Relaxed point defects in MgGeSb2 (I-42d)

Each is one defect in a periodic cell, named by the atoms that it adds and removes. Nearby atoms may have rearranged, and its site needn't be the most stable one. Unless it was free, the lattice is the bulk crystal's, which may come from another functional.

Mn in place of one Ge atom (Ge11Mg12MnSb24, charge +3, atomic moments summing to 2.7 μB), relaxed in r2SCAN+rVV10:
48
Lattice="-9.6144 3.2048 -6.0446 -3.2048 9.6144 6.0446 3.2048 9.6144 -6.0446" pbc="T T T"
Mg -6.429 9.646 -9.017
Mg -6.427 16.013 -9.028
Sb -8.042 14.255 -7.565
Sb -7.999 7.9 -7.501
Sb -4.748 11.398 -7.532
Mg -3.237 9.504 -6.091
Mn -6.464 12.761 -6.105
Ge -6.427 6.384 -5.988
Ge -0.004 12.789 -5.991
Mg -3.153 16.007 -5.982
Sb -1.522 11.157 -4.598
Sb -5.115 14.444 -4.64
Sb -7.892 4.779 -4.502
Sb -4.93 7.97 -4.507
Sb 1.442 8.066 -4.537
Sb -7.73 11.128 -4.527
Sb -7.889 17.688 -4.534
Mg -9.598 12.745 -3.159
Mg -3.277 12.835 -3.169
Ge -6.361 3.218 -2.998
Mg -3.165 6.384 -3
Ge -0.059 9.619 -2.99
Ge -6.461 16.026 -2.997
Ge -0.013 16.02 -2.982
Ge -6.38 9.52 -2.929
Sb -4.757 11.076 -1.552
Sb -8.108 14.548 -1.567
Sb -1.699 14.555 -1.592
Sb -4.77 17.465 -1.56
Sb -1.629 1.729 -1.507
Sb -4.764 4.672 -1.474
Sb -1.615 8.145 -1.47
Sb -11.19 11.1 -1.542
Sb -8.034 8.099 -1.441
Mg -6.378 12.848 -0.088
Mg 0.012 12.906 -0.075
Ge -9.593 9.658 0.03
Ge -3.18 9.657 0.041
Mg -12.796 12.802 -0.007
Ge -3.202 16.01 0.049
Mg -0.036 6.411 0.071
Sb -4.636 8.036 1.522
Sb -8.105 11.299 1.459
Sb -1.7 11.311 1.483
Sb -4.658 14.379 1.508
Sb -1.761 4.802 1.555
Mg -6.413 9.633 2.99
Ge -3.184 12.814 3.1

Mn in place of one Ge atom (Ge11Mg12MnSb24, charge +1, atomic moments summing to 2.7 μB), relaxed in r2SCAN+rVV10:
48
Lattice="-9.6144 3.2048 -6.0446 -3.2048 9.6144 6.0446 3.2048 9.6144 -6.0446" pbc="T T T"
Mg -6.425 9.639 -9.027
Mg -6.428 16.027 -9.034
Sb -8.027 14.238 -7.571
Sb -8.014 7.896 -7.508
Sb -4.779 11.377 -7.542
Mn -6.445 12.773 -6.084
Ge -6.441 6.386 -6.018
Mg -9.634 9.643 -6.003
Mg -3.235 9.565 -6.045
Mg -3.158 15.994 -5.97
Mg -9.605 22.417 -6.038
Sb -1.502 11.214 -4.59
Sb -5.101 14.441 -4.589
Sb -7.898 4.784 -4.489
Sb -4.951 7.978 -4.511
Sb 1.453 8.01 -4.54
Sb -7.77 11.174 -4.509
Sb -7.902 17.648 -4.535
Mg -9.601 12.788 -3.084
Mg -3.256 12.837 -3.138
Ge -6.378 3.192 -3.022
Mg -3.189 6.388 -3.006
Ge -0.034 9.619 -3.045
Ge -0.002 16.021 -3.023
Ge -6.461 16.051 -2.991
Ge -6.395 9.544 -2.948
Sb -1.658 14.549 -1.578
Sb -1.566 1.72 -1.52
Sb -4.798 4.665 -1.484
Sb -1.608 8.158 -1.505
Sb -11.2 11.083 -1.521
Sb -4.788 11.094 -1.532
Sb -8.052 14.544 -1.514
Sb -4.81 17.494 -1.516
Sb -8.019 8.095 -1.438
Mg 0.008 12.868 -0.069
Ge -3.18 3.175 -0.017
Ge -9.611 9.63 0.015
Ge -3.181 9.656 -0.004
Mg -6.398 12.837 -0.032
Ge -3.219 16.013 -0.001
Sb -1.749 4.806 1.516
Sb -4.641 8.052 1.521
Sb -8.116 11.231 1.491
Sb -1.686 11.252 1.489
Sb -4.661 14.405 1.523
Mg -6.411 9.63 3.022
Ge -3.169 12.822 3.029

Mn in place of one Ge atom (Ge11Mg12MnSb24, charge -1, atomic moments summing to 3.8 μB), loosely relaxed in r2SCAN+rVV10:
48
Lattice="-9.6144 3.2048 -6.0446 -3.2048 9.6144 6.0446 3.2048 9.6144 -6.0446" pbc="T T T"
Mg -6.393 12.791 -12.06
Mg -6.436 9.613 -9.06
Mg -6.454 16.065 -9.061
Sb -4.881 11.405 -7.611
Sb -7.966 14.238 -7.598
Sb -8.036 7.875 -7.531
Ge -6.427 6.371 -6.06
Mg -9.547 16.025 -6.095
Mg -3.341 9.681 -6.024
Mn -6.428 12.814 -6.005
Ge -6.388 19.222 -6.026
Mg -3.148 15.963 -5.896
Sb -7.769 11.062 -4.581
Sb -1.54 11.267 -4.556
Sb -7.894 4.814 -4.505
Sb -4.95 7.956 -4.52
Sb 1.429 8.03 -4.509
Sb -5.039 14.494 -4.532
Sb -7.884 17.644 -4.515
Mg -9.52 12.712 -3.155
Mg -3.265 12.928 -3.072
Ge -6.404 3.178 -3.047
Mg -3.179 6.372 -3.026
Ge -6.455 9.483 -2.964
Ge -0.048 9.678 -3.043
Ge -6.387 16.098 -2.973
Mg -3.225 19.239 -3.001
Sb -4.79 11.038 -1.585
Sb -8.032 14.557 -1.575
Sb -1.577 1.712 -1.503
Sb -4.815 4.668 -1.511
Sb -1.601 8.149 -1.528
Sb -11.16 11.1 -1.51
Sb -1.616 14.574 -1.493
Sb -7.999 8.034 -1.393
Sb -4.84 17.57 -1.417
Mg -6.389 12.819 -0.106
Ge -3.212 3.191 -0.02
Mg -0.03 6.423 0.035
Ge -3.195 9.628 -0.02
Ge -3.229 16.041 0.024
Sb -1.774 4.828 1.498
Sb -4.648 8.052 1.546
Sb -8.095 11.239 1.474
Sb -1.674 11.205 1.479
Sb -4.667 14.368 1.5
Ge -3.197 6.429 3.049
Ge -3.165 12.779 3.007

Mn in place of one Ge atom (Ge11Mg12MnSb24, charge -3, atomic moments summing to 3.8 μB), loosely relaxed in r2SCAN+rVV10:
48
Lattice="-9.6144 3.2048 -6.0446 -3.2048 9.6144 6.0446 3.2048 9.6144 -6.0446" pbc="T T T"
Mg -6.406 12.809 -12.013
Ge -3.165 12.694 -9.105
Mg -6.356 9.706 -9.009
Mg -6.495 15.974 -9.013
Sb -8.03 7.912 -7.583
Sb -4.793 11.388 -7.482
Sb -8.075 14.285 -7.479
Ge -6.475 6.385 -6.06
Mg -3.299 9.589 -6.073
Mg -9.574 16.092 -6.059
Mn -6.443 12.817 -6.044
Ge -0.031 12.794 -6.042
Mg -3.147 15.939 -5.948
Sb -7.866 11.151 -4.586
Sb -1.605 11.244 -4.574
Sb -5.015 14.461 -4.554
Sb -7.878 4.8 -4.473
Sb -4.974 7.953 -4.534
Sb -7.877 17.684 -4.488
Sb 1.42 8.064 -4.45
Mg -9.576 12.727 -3.088
Mg -3.252 12.942 -3.073
Mg -3.21 6.381 -3.044
Ge -6.5 9.527 -3.036
Ge -0.079 9.745 -3.017
Ge -6.377 16.065 -3.006
Sb -4.775 11.028 -1.626
Sb -1.579 1.721 -1.482
Sb -4.794 4.637 -1.544
Sb -1.618 8.144 -1.549
Sb -8.05 14.563 -1.549
Sb -1.598 14.584 -1.497
Sb -4.8 17.535 -1.452
Sb -7.998 8.011 -1.446
Sb -11.175 11.096 -1.444
Mg -6.352 12.816 -0.154
Mg -0.037 6.426 0.014
Ge -9.549 9.582 0.011
Ge -3.2 9.624 -0.034
Ge -3.186 16.059 0.025
Sb -8 11.209 1.417
Sb -1.745 4.799 1.509
Sb -4.643 8.022 1.53
Sb -1.687 11.214 1.482
Sb -4.671 14.392 1.478
Ge -3.161 6.424 3.038
Mg -6.393 9.616 3.036
Ge -3.191 12.787 2.995

Mn in place of one Ge atom (Ge11Mg12MnSb24, charge -2, atomic moments summing to 4.3 μB), relaxed in r2SCAN+rVV10:
48
Lattice="-9.6144 3.2048 -6.0446 -3.2048 9.6144 6.0446 3.2048 9.6144 -6.0446" pbc="T T T"
Mg -6.405 12.79 -12.02
Mg -6.365 9.672 -9.005
Mg -6.495 15.976 -8.994
Sb -4.759 11.403 -7.569
Sb -8.026 7.889 -7.547
Sb -8.103 14.261 -7.512
Ge -6.447 6.367 -6.055
Mg -3.309 9.622 -6.07
Mn -6.42 12.812 -6.062
Mg -9.585 16.08 -6.085
Ge -0.021 12.801 -6.048
Mg -3.163 15.959 -5.915
Sb -7.826 11.116 -4.576
Sb -1.579 11.247 -4.571
Sb -7.873 4.785 -4.466
Sb -4.961 7.956 -4.53
Sb -5.02 14.465 -4.529
Sb -7.886 17.665 -4.503
Sb 1.424 8.043 -4.449
Ge -6.34 3.133 -3.057
Mg -9.56 12.722 -3.128
Mg -3.248 12.936 -3.066
Mg -3.192 6.378 -3.043
Ge -6.485 9.506 -3.019
Ge -0.086 9.711 -3.03
Ge -6.375 16.083 -3.004
Mg -3.205 19.231 -3.008
Sb -4.796 11.033 -1.616
Sb -8.041 14.568 -1.581
Sb -1.579 1.715 -1.485
Sb -4.796 4.67 -1.518
Sb -1.62 8.141 -1.537
Sb -11.181 11.102 -1.479
Sb -1.609 14.595 -1.492
Sb -8.002 8.029 -1.429
Sb -4.818 17.544 -1.437
Mg -6.371 12.829 -0.145
Mg -0.033 6.424 0.028
Ge -9.58 9.595 0.007
Ge -3.205 9.632 -0.036
Ge -3.201 16.06 0.026
Sb -8.043 11.228 1.431
Sb -1.741 4.795 1.51
Sb -4.64 8.036 1.534
Sb -1.693 11.219 1.478
Sb -4.667 14.382 1.484
Ge -3.174 6.422 3.038
Ge -3.181 12.788 3.009

Mn in place of one Ge atom (Ge11Mg12MnSb24, atomic moments summing to 3.2 μB), loosely relaxed in r2SCAN+rVV10:
48
Lattice="-9.6144 3.2048 -6.0446 -3.2048 9.6144 6.0446 3.2048 9.6144 -6.0446" pbc="T T T"
Mg -6.437 9.626 -9.032
Ge -3.223 12.8 -9.019
Mg -6.419 16.02 -9.007
Sb -8.025 7.858 -7.526
Sb -4.884 11.383 -7.508
Sb -7.977 14.207 -7.524
Ge -6.423 6.353 -6.053
Mg -3.284 9.616 -6.016
Ge 0.002 12.768 -6.043
Mg -9.588 22.403 -6.032
Mn -6.431 12.812 -5.942
Sb -7.82 11.039 -4.636
Sb -5.044 14.565 -4.632
Sb -7.896 4.79 -4.489
Sb -4.941 7.937 -4.522
Sb 1.45 8.014 -4.53
Sb -1.512 11.215 -4.537
Sb -7.903 17.677 -4.539
Mg -9.531 12.761 -3.181
Mg -3.289 12.899 -3.156
Mg -3.184 6.365 -3.013
Ge -6.419 9.518 -2.999
Ge -0.023 9.617 -3.01
Ge -6.417 16.111 -3.006
Mg -3.217 19.247 -3.006
Sb -4.813 11.089 -1.576
Sb -8.018 14.541 -1.578
Sb -1.656 14.581 -1.57
Sb -1.568 1.708 -1.505
Sb -4.793 4.655 -1.479
Sb -1.619 8.135 -1.508
Sb -11.152 11.107 -1.544
Sb -4.825 17.543 -1.462
Sb -7.997 8.092 -1.419
Mg 0.032 12.876 -0.084
Mg -0.086 6.341 0.026
Ge -9.595 9.643 0.015
Ge -3.182 9.672 -0.04
Mg -6.413 12.826 -0.042
Ge -3.23 16.026 0.011
Mg -6.291 6.424 0.102
Sb -4.617 8.098 1.535
Sb -8.133 11.248 1.529
Sb -1.673 11.248 1.459
Sb -4.665 14.382 1.513
Sb -1.777 4.763 1.556
Ge -3.194 6.436 3.027
Ge -3.171 12.791 3.01
